Relaxed structures from a DFT study of (benzene)(1,3-cyclohexadiene)ruthenium adsorbed on bare Cu(111)

They can include metastable forms and reference structures, such as a clean host or a free molecule. Learned potentials proposed many of the starting structures, and made any amorphous part.

A slab (C12Cu64H14Ru), relaxed in r2SCAN+rVV10 with the first 32 atoms held:
91
Lattice="10.07 0 0 -5.035 8.7209 0 0 0 27" pbc="T T F"
Cu 0 1.454 5
Cu 2.518 1.454 5
Cu 5.035 1.454 5
Cu 7.553 1.454 5
Cu -1.259 3.634 5
Cu 1.259 3.634 5
Cu 3.776 3.634 5
Cu 6.294 3.634 5
Cu -2.518 5.814 5
Cu 0 5.814 5
Cu 2.518 5.814 5
Cu 5.035 5.814 5
Cu -3.776 7.994 5
Cu -1.259 7.994 5
Cu 1.259 7.994 5
Cu 3.776 7.994 5
Cu 1.259 0.727 7.056
Cu 3.776 0.727 7.056
Cu 6.294 0.727 7.056
Cu 8.811 0.727 7.056
Cu 0 2.907 7.056
Cu 2.518 2.907 7.056
Cu 5.035 2.907 7.056
Cu 7.553 2.907 7.056
Cu -1.259 5.087 7.056
Cu 1.259 5.087 7.056
Cu 3.776 5.087 7.056
Cu 6.294 5.087 7.056
Cu -2.518 7.267 7.056
Cu 0 7.267 7.056
Cu 2.518 7.267 7.056
Cu 5.035 7.267 7.056
Cu 2.48 0.022 9.128
Cu 4.995 0.02 9.1
Cu 7.516 0.025 9.089
Cu 10.035 0.021 9.099
Cu 1.224 2.201 9.101
Cu 3.736 2.201 9.102
Cu 6.258 2.203 9.093
Cu 8.771 2.204 9.09
Cu -0.04 4.38 9.089
Cu 2.479 4.384 9.095
Cu 5 4.381 9.092
Cu 7.515 4.38 9.091
Cu -1.296 6.566 9.1
Cu 1.223 6.561 9.094
Cu 3.737 6.562 9.096
Cu 6.255 6.565 9.101
Cu -0.063 1.489 11.109
Cu 2.469 1.503 11.149
Cu 4.999 1.488 11.114
Cu 7.505 1.482 11.13
Cu -1.307 3.661 11.13
Cu 1.206 3.675 11.12
Cu 3.731 3.674 11.121
Cu 6.247 3.661 11.132
Cu -2.565 5.827 11.111
Cu -0.04 5.832 11.12
Cu 2.469 5.843 11.136
Cu 4.979 5.835 11.123
Cu -3.843 8.012 11.143
Cu -1.287 8.01 11.147
Cu 1.224 8.019 11.12
Cu 3.717 8.02 11.122
C 1.32 0.795 13.9
C 3.775 0.752 13.949
H 0.394 1.359 13.94
C 2.558 1.49 13.869
H 2.571 2.572 13.914
C -2.532 7.371 13.909
H -0.362 7.485 13.94
H 5.363 7.569 13.935
C -1.285 8.05 13.885
C -3.76 8.091 13.895
H 4.725 1.277 13.982
H -2.548 6.288 13.957
Ru 2.512 0.064 15.607
H 0.85 1.841 17.049
H -1.778 6.482 17.064
C 1.405 0.927 17.25
C -2.311 7.411 17.259
C 2.812 1.077 17.462
H 3.319 2.035 17.493
H 5.863 6.463 17.52
H 4.693 8.445 17.504
C -1.5 8.572 17.467
H -0.416 8.552 17.505
C -3.625 7.255 17.996
C -4.406 8.576 17.988
H 0.418 0.192 19.012
H -3.433 6.919 19.024

A slab (C12Cu64H14Ru), relaxed in r2SCAN+rVV10 with the first 32 atoms held:
91
Lattice="10.07 0 0 -5.035 8.7209 0 0 0 27" pbc="T T F"
Cu 0 1.454 5
Cu 2.518 1.454 5
Cu 5.035 1.454 5
Cu 7.553 1.454 5
Cu -1.259 3.634 5
Cu 1.259 3.634 5
Cu 3.776 3.634 5
Cu 6.294 3.634 5
Cu -2.518 5.814 5
Cu 0 5.814 5
Cu 2.518 5.814 5
Cu 5.035 5.814 5
Cu -3.776 7.994 5
Cu -1.259 7.994 5
Cu 1.259 7.994 5
Cu 3.776 7.994 5
Cu 1.259 0.727 7.056
Cu 3.776 0.727 7.056
Cu 6.294 0.727 7.056
Cu 8.811 0.727 7.056
Cu 0 2.907 7.056
Cu 2.518 2.907 7.056
Cu 5.035 2.907 7.056
Cu 7.553 2.907 7.056
Cu -1.259 5.087 7.056
Cu 1.259 5.087 7.056
Cu 3.776 5.087 7.056
Cu 6.294 5.087 7.056
Cu -2.518 7.267 7.056
Cu 0 7.267 7.056
Cu 2.518 7.267 7.056
Cu 5.035 7.267 7.056
Cu 2.477 0.02 9.088
Cu 4.997 0.022 9.094
Cu 7.516 0.021 9.097
Cu 10.035 0.02 9.09
Cu 1.221 2.203 9.099
Cu 3.739 2.2 9.092
Cu 6.256 2.202 9.098
Cu 8.774 2.2 9.094
Cu -0.035 4.385 9.112
Cu 2.477 4.384 9.11
Cu 4.999 4.383 9.092
Cu 7.513 4.383 9.092
Cu -1.295 6.561 9.1
Cu 1.22 6.558 9.112
Cu 3.738 6.562 9.099
Cu 6.256 6.565 9.088
Cu -0.052 1.472 11.12
Cu 2.474 1.472 11.121
Cu 4.987 1.482 11.135
Cu 7.502 1.481 11.136
Cu 1.213 3.644 11.142
Cu -1.324 3.651 11.11
Cu 3.744 3.652 11.113
Cu 6.244 3.661 11.135
Cu -2.579 5.842 11.118
Cu 4.997 5.842 11.122
Cu -0.065 5.851 11.147
Cu 2.487 5.85 11.14
Cu -3.824 8.022 11.13
Cu -1.314 8.032 11.119
Cu 1.21 8.037 11.118
Cu 3.734 8.029 11.123
H 1.231 2.687 13.916
C 1.209 3.769 13.892
H -0.962 3.912 13.885
C -0.031 4.47 13.875
C -0.07 5.89 13.872
C 2.396 5.941 13.949
H -1.023 6.404 13.906
H 3.367 4.004 14.013
C 2.417 4.523 13.951
H 3.323 6.496 14.027
C 1.146 6.624 13.993
H 1.121 7.707 14.042
Ru 1.121 5.154 15.626
H -1.297 4.572 16.97
C -0.236 4.591 17.211
H 3.436 4.615 17.159
C 2.36 4.615 17.313
H -0.075 2.472 17.42
H 2.223 2.493 17.517
C 0.33 5.879 17.472
C 1.751 5.892 17.528
H -0.249 6.795 17.503
H 2.308 6.819 17.605
C 0.278 3.366 17.939
C 1.811 3.381 18.002
H -0.156 3.326 18.947
H 2.161 3.353 19.042

A slab (C12Cu64H14Ru), relaxed in r2SCAN+rVV10 with the first 32 atoms held:
91
Lattice="10.07 0 0 -5.035 8.7209 0 0 0 27" pbc="T T F"
Cu 0 1.454 5
Cu 2.518 1.454 5
Cu 5.035 1.454 5
Cu 7.553 1.454 5
Cu -1.259 3.634 5
Cu 1.259 3.634 5
Cu 3.776 3.634 5
Cu 6.294 3.634 5
Cu -2.518 5.814 5
Cu 0 5.814 5
Cu 2.518 5.814 5
Cu 5.035 5.814 5
Cu -3.776 7.994 5
Cu -1.259 7.994 5
Cu 1.259 7.994 5
Cu 3.776 7.994 5
Cu 1.259 0.727 7.056
Cu 3.776 0.727 7.056
Cu 6.294 0.727 7.056
Cu 8.811 0.727 7.056
Cu 0 2.907 7.056
Cu 2.518 2.907 7.056
Cu 5.035 2.907 7.056
Cu 7.553 2.907 7.056
Cu -1.259 5.087 7.056
Cu 1.259 5.087 7.056
Cu 3.776 5.087 7.056
Cu 6.294 5.087 7.056
Cu -2.518 7.267 7.056
Cu 0 7.267 7.056
Cu 2.518 7.267 7.056
Cu 5.035 7.267 7.056
Cu 2.477 0.023 9.09
Cu 4.999 0.02 9.099
Cu 7.512 0.021 9.1
Cu 10.034 0.022 9.091
Cu 1.221 2.2 9.093
Cu 3.736 2.199 9.09
Cu 6.255 2.203 9.096
Cu 8.775 2.199 9.092
Cu -0.039 4.384 9.102
Cu 2.48 4.385 9.1
Cu 4.998 4.381 9.094
Cu 7.513 4.381 9.095
Cu -1.295 6.56 9.1
Cu 1.22 6.561 9.128
Cu 3.735 6.559 9.1
Cu 6.255 6.565 9.089
Cu -0.048 1.479 11.131
Cu 2.468 1.48 11.13
Cu 4.982 1.491 11.123
Cu 7.506 1.49 11.124
Cu 1.21 3.647 11.113
Cu -1.318 3.651 11.12
Cu 3.737 3.651 11.12
Cu 6.244 3.66 11.136
Cu -2.581 5.839 11.12
Cu -0.069 5.831 11.149
Cu 2.487 5.829 11.147
Cu 4.998 5.839 11.121
Cu -3.825 8.022 11.13
Cu -1.321 8.03 11.109
Cu 1.211 8.042 11.142
Cu 3.741 8.028 11.111
C 1.081 5.045 13.943
H 3.263 5.063 13.937
H -1.075 5.377 13.904
C 2.364 5.665 13.883
C -0.098 5.843 13.863
C 2.457 7.081 13.919
C 0.013 7.258 13.905
H -0.886 7.862 13.945
C 1.287 7.895 13.909
H 6.4 0.253 13.955
H 1.002 3.963 13.97
H 3.433 7.548 13.975
Ru 1.173 6.467 15.61
H -1.161 7.155 17.049
H 3.562 6.803 17.083
C 2.493 6.867 17.273
C -0.097 7.061 17.254
H 5.245 0.435 17.527
H 2.306 4.661 17.491
H -0.244 4.852 17.474
C 1.81 5.624 17.464
C 0.391 5.731 17.454
H 7.54 0.263 17.559
C 2.048 8.106 18.022
C 0.518 8.223 18.006
H 0.116 8.255 19.027
H 2.427 8.07 19.052

A slab (C12Cu64H14Ru), relaxed in r2SCAN+rVV10 with the first 32 atoms held:
91
Lattice="10.07 0 0 -5.035 8.7209 0 0 0 27" pbc="T T F"
Cu 0 1.454 5
Cu 2.518 1.454 5
Cu 5.035 1.454 5
Cu 7.553 1.454 5
Cu -1.259 3.634 5
Cu 1.259 3.634 5
Cu 3.776 3.634 5
Cu 6.294 3.634 5
Cu -2.518 5.814 5
Cu 0 5.814 5
Cu 2.518 5.814 5
Cu 5.035 5.814 5
Cu -3.776 7.994 5
Cu -1.259 7.994 5
Cu 1.259 7.994 5
Cu 3.776 7.994 5
Cu 1.259 0.727 7.056
Cu 3.776 0.727 7.056
Cu 6.294 0.727 7.056
Cu 8.811 0.727 7.056
Cu 0 2.907 7.056
Cu 2.518 2.907 7.056
Cu 5.035 2.907 7.056
Cu 7.553 2.907 7.056
Cu -1.259 5.087 7.056
Cu 1.259 5.087 7.056
Cu 3.776 5.087 7.056
Cu 6.294 5.087 7.056
Cu -2.518 7.267 7.056
Cu 0 7.267 7.056
Cu 2.518 7.267 7.056
Cu 5.035 7.267 7.056
Cu 2.48 0.019 9.095
Cu 4.997 0.022 9.099
Cu 7.515 0.019 9.091
Cu 10.032 0.021 9.098
Cu 1.22 2.202 9.093
Cu 3.742 2.204 9.111
Cu 6.253 2.204 9.11
Cu 8.776 2.202 9.092
Cu -0.038 4.385 9.088
Cu 2.481 4.38 9.1
Cu 4.997 4.377 9.112
Cu 7.513 4.381 9.1
Cu -1.294 6.56 9.091
Cu 1.218 6.56 9.088
Cu 3.737 6.562 9.094
Cu 6.256 6.562 9.096
Cu -0.048 1.48 11.135
Cu 2.453 1.471 11.113
Cu 4.988 1.461 11.14
Cu 7.521 1.471 11.111
Cu -1.295 3.661 11.12
Cu 1.199 3.661 11.12
Cu 3.71 3.669 11.145
Cu 6.261 3.669 11.145
Cu -2.56 5.849 11.121
Cu -0.048 5.84 11.13
Cu 2.462 5.85 11.12
Cu 4.986 5.857 11.117
Cu -3.827 8.021 11.136
Cu -1.311 8.012 11.121
Cu 1.215 8.012 11.12
Cu 3.728 8.021 11.135
H 5.08 0.475 13.946
C 5.035 1.556 13.909
C 3.781 2.232 13.919
C 6.23 2.333 13.918
C 3.714 3.65 13.896
C 6.181 3.751 13.891
H 2.753 4.147 13.946
H 7.099 4.325 13.939
H 2.864 1.656 13.962
H 7.191 1.834 13.961
C 4.919 4.41 13.966
H 4.875 5.493 13.999
Ru 4.978 2.969 15.622
H 2.63 2.363 17.076
H 7.364 2.514 17.071
C 3.699 2.41 17.272
C 6.295 2.493 17.269
H 3.912 0.301 17.534
H 6.211 0.373 17.517
C 4.245 3.716 17.482
C 5.667 3.761 17.481
H 3.648 4.621 17.519
H 6.206 4.702 17.516
C 4.27 1.216 18.01
C 5.804 1.262 18.003
H 3.884 1.2 19.038
H 6.201 1.261 19.027

The free adsorbate (C12H14Ru), relaxed in r2SCAN+rVV10:
27
C12H14Ru
Ru 0.29 0.179 -0.332
C 1.578 0.826 -2.01
C 0.388 1.595 -2.071
C -0.865 0.944 -2.051
C -0.952 -0.476 -2.044
C 0.246 -1.231 -2.04
C 1.507 -0.591 -2.04
H 2.541 1.319 -1.973
H 0.436 2.676 -2.051
H -1.772 1.534 -2.006
H -1.915 -0.968 -2.024
H 0.196 -2.311 -1.985
H 2.412 -1.182 -1.994
C -0.778 -1.374 2.084
C -1.596 -0.077 2.068
C -0.856 1.002 1.303
C 0.547 1.202 1.518
C 1.306 -0.003 1.529
C 0.52 -1.184 1.324
H -0.565 -1.691 3.113
H -1.342 -2.19 1.625
H -2.568 -0.243 1.596
H -1.806 0.266 3.09
H -1.438 1.897 1.098
H 1.022 2.175 1.557
H 2.389 0.005 1.579
H 1.078 -2.1 1.137

A slab (C12Cu64H14Ru), relaxed in rev-vdW-DF2 with the first 32 atoms held:
91
Lattice="10.204 0 0 -5.102 8.8369 0 0 0 27.3591" pbc="T T F"
Cu 0 1.473 5.066
Cu 2.551 1.473 5.066
Cu 5.102 1.473 5.066
Cu 7.653 1.473 5.066
Cu -1.276 3.682 5.066
Cu 1.276 3.682 5.066
Cu 3.826 3.682 5.066
Cu 6.378 3.682 5.066
Cu -2.551 5.891 5.066
Cu 0 5.891 5.066
Cu 2.551 5.891 5.066
Cu 5.102 5.891 5.066
Cu -3.826 8.1 5.066
Cu -1.276 8.1 5.066
Cu 1.276 8.1 5.066
Cu 3.826 8.1 5.066
Cu 1.276 0.737 7.15
Cu 3.826 0.737 7.15
Cu 6.378 0.737 7.15
Cu 8.928 0.737 7.15
Cu 0 2.946 7.15
Cu 2.551 2.946 7.15
Cu 5.102 2.946 7.15
Cu 7.653 2.946 7.15
Cu -1.276 5.155 7.15
Cu 1.276 5.155 7.15
Cu 3.826 5.155 7.15
Cu 6.378 5.155 7.15
Cu -2.551 7.364 7.15
Cu 0 7.364 7.15
Cu 2.552 7.364 7.15
Cu 5.102 7.364 7.15
Cu 2.517 0.02 9.236
Cu 5.067 0.019 9.216
Cu 7.619 0.022 9.211
Cu 10.171 0.019 9.216
Cu 1.243 2.229 9.217
Cu 3.791 2.229 9.218
Cu 6.345 2.23 9.213
Cu 8.892 2.231 9.21
Cu -0.036 4.437 9.21
Cu 2.517 4.44 9.215
Cu 5.07 4.437 9.213
Cu 7.619 4.436 9.212
Cu -1.309 6.649 9.216
Cu 1.242 6.647 9.214
Cu 3.791 6.647 9.216
Cu 6.342 6.649 9.218
Cu -0.052 1.504 11.259
Cu 2.51 1.512 11.284
Cu 5.069 1.501 11.265
Cu 7.611 1.498 11.281
Cu -1.317 3.706 11.281
Cu 1.23 3.715 11.272
Cu 3.786 3.715 11.273
Cu 6.337 3.706 11.282
Cu -2.592 5.905 11.261
Cu -0.036 5.91 11.273
Cu 2.508 5.916 11.285
Cu 5.055 5.911 11.274
Cu -3.881 8.118 11.283
Cu -1.303 8.117 11.283
Cu 1.242 8.123 11.273
Cu 3.776 8.124 11.273
C 1.36 0.822 14.185
H 0.441 1.412 14.209
C 2.62 1.485 14.185
H 2.662 2.575 14.226
H -2.657 6.388 14.248
C -2.611 7.478 14.208
H 5.413 7.731 14.185
C -1.344 8.127 14.212
C -3.823 8.232 14.171
C 3.819 0.715 14.274
H 4.788 1.218 14.323
H -0.429 7.534 14.271
Ru 2.496 0.048 15.917
H 0.851 1.883 17.326
H -1.996 6.531 17.383
C 1.369 0.941 17.541
C -2.5 7.485 17.572
H 5.753 6.609 17.741
H 4.658 8.646 17.734
C 2.777 1.035 17.799
C -1.649 8.615 17.817
H 3.322 1.98 17.863
H -0.562 8.549 17.896
C -4.575 8.73 18.247
C -3.85 7.373 18.258
H 0.303 0.229 19.277
H -3.715 7.005 19.293

A slab (C12Cu64H14Ru), relaxed in vdW-DF2 with the first 32 atoms held:
91
Lattice="10.6168 0 0 -5.3084 9.1944 0 0 0 28.4661" pbc="T T F"
Cu 0 1.533 5.271
Cu 2.655 1.533 5.271
Cu 5.308 1.533 5.271
Cu 7.963 1.533 5.271
Cu -1.327 3.831 5.271
Cu 1.327 3.831 5.271
Cu 3.981 3.831 5.271
Cu 6.636 3.831 5.271
Cu -2.655 6.13 5.271
Cu 0 6.13 5.271
Cu 2.655 6.13 5.271
Cu 5.308 6.13 5.271
Cu -3.981 8.428 5.271
Cu -1.327 8.428 5.271
Cu 1.327 8.428 5.271
Cu 3.981 8.428 5.271
Cu 1.327 0.766 7.439
Cu 3.981 0.766 7.439
Cu 6.636 0.766 7.439
Cu 9.289 0.766 7.439
Cu 0 3.065 7.439
Cu 2.655 3.065 7.439
Cu 5.308 3.065 7.439
Cu 7.963 3.065 7.439
Cu -1.327 5.363 7.439
Cu 1.327 5.363 7.439
Cu 3.981 5.363 7.439
Cu 6.636 5.363 7.439
Cu -2.655 7.662 7.439
Cu 0 7.662 7.439
Cu 2.655 7.662 7.439
Cu 5.308 7.662 7.439
Cu 2.631 0.013 9.588
Cu 5.286 0.014 9.588
Cu 7.937 0.014 9.588
Cu 10.593 0.014 9.588
Cu 1.304 2.313 9.588
Cu 3.961 2.314 9.586
Cu 6.612 2.314 9.587
Cu 9.263 2.314 9.586
Cu -0.025 4.613 9.587
Cu 2.632 4.613 9.588
Cu 5.287 4.611 9.588
Cu 7.938 4.611 9.588
Cu -1.35 6.908 9.588
Cu 1.303 6.91 9.591
Cu 3.957 6.908 9.589
Cu 6.612 6.907 9.587
Cu 2.638 1.549 11.73
Cu 5.289 1.546 11.744
Cu 7.936 1.547 11.745
Cu -0.032 1.552 11.729
Cu -1.353 3.848 11.745
Cu 3.96 3.847 11.743
Cu 6.612 3.845 11.75
Cu 1.304 3.852 11.734
Cu -2.676 6.141 11.746
Cu 5.285 6.143 11.746
Cu -4.004 8.436 11.733
Cu -1.346 8.439 11.739
Cu 3.953 8.441 11.738
Cu -0.024 6.144 11.751
Cu 2.631 6.144 11.75
Cu 1.303 8.443 11.751
C 2.583 1.515 15.14
C 0.112 1.691 15.146
H 3.553 1.995 15.139
H -0.785 2.294 15.134
C 1.399 2.305 15.146
H 1.476 3.385 15.143
C 2.486 0.095 15.199
C 0.029 0.268 15.19
H -4.18 7.585 15.215
C -4.102 8.664 15.184
H -1.924 8.686 15.21
H 4.367 8.983 15.221
Ru 1.286 0.946 17.001
H 2.186 3.265 18.478
H 4.829 8.482 18.586
C 0.126 0.176 18.745
C 1.599 2.374 18.684
C 2.329 1.159 18.914
H -0.264 3.431 18.899
C -3.776 9.165 18.947
H 3.411 1.113 18.955
H 9.062 1.506 18.951
H -3.321 8.184 19.013
C -0.593 1.334 19.441
C 0.273 2.626 19.406
H 0.473 2.981 20.427
H 9.796 1.053 20.479
